Relaxed point defects in In3Se4 (R-3m)

Each is one defect in a periodic cell, named by the atoms that it adds and removes. Nearby atoms may have rearranged, and its site needn't be the most stable one. Unless it was free, the lattice is the bulk crystal's, which may come from another functional.

One In vacancy (In20Se28), relaxed in r2SCAN+rVV10:
48
Lattice="9.9915 -3.4611 0 -7.9932 -6.9223 0 0 -4.6149 -12.7441" pbc="T T T"
In 0.029 -11.576 -12.739
In -4.046 -11.543 -12.738
In -1.977 -8.03 -12.739
Se -1.998 -10.384 -11.172
Se -5.931 -10.354 -11.091
Se 2.022 -10.394 -11.139
Se 5.992 -10.356 -11.142
Se -0.004 -6.992 -11.089
Se 3.974 -6.939 -11.142
Se 7.937 -6.88 -11.09
In -4.071 -9.304 -9.262
In -0.023 -9.125 -9.256
In 6.096 -5.793 -9.261
In 1.982 -12.679 -9.207
In 3.998 -9.232 -9.159
In -2.001 -5.785 -9.214
In 2.016 -5.762 -9.212
Se 0.009 -11.453 -7.937
Se -5.998 -8.092 -7.894
Se -2.075 -8.104 -7.945
Se 1.995 -8.065 -7.893
Se 6.009 -8.072 -7.901
Se 4.061 -4.665 -7.942
Se -0.001 -4.617 -7.923
Se 0.003 -6.933 -4.851
Se 7.996 -6.907 -4.85
Se 1.999 -10.381 -4.821
Se -2.062 -10.333 -4.802
Se -4.011 -6.927 -4.843
Se 4.074 -6.895 -4.799
Se 1.989 -3.545 -4.807
In -2 -5.766 -3.585
In -4.097 -9.205 -3.483
In -0.017 -9.236 -3.532
In 3.999 -9.213 -3.53
In 2.022 -5.873 -3.488
In 6.07 -5.694 -3.482
In 0.017 -2.319 -3.538
Se -5.938 -8.119 -1.654
Se 2.002 -8.006 -1.655
Se 7.93 -4.645 -1.653
Se -1.976 -8.059 -1.602
Se -3.993 -4.642 -1.602
Se -0.024 -4.604 -1.606
Se 3.996 -4.615 -1.572
In 3.976 -6.968 -0.005
In 6.044 -3.455 -0.006
In 1.97 -3.422 -0.005
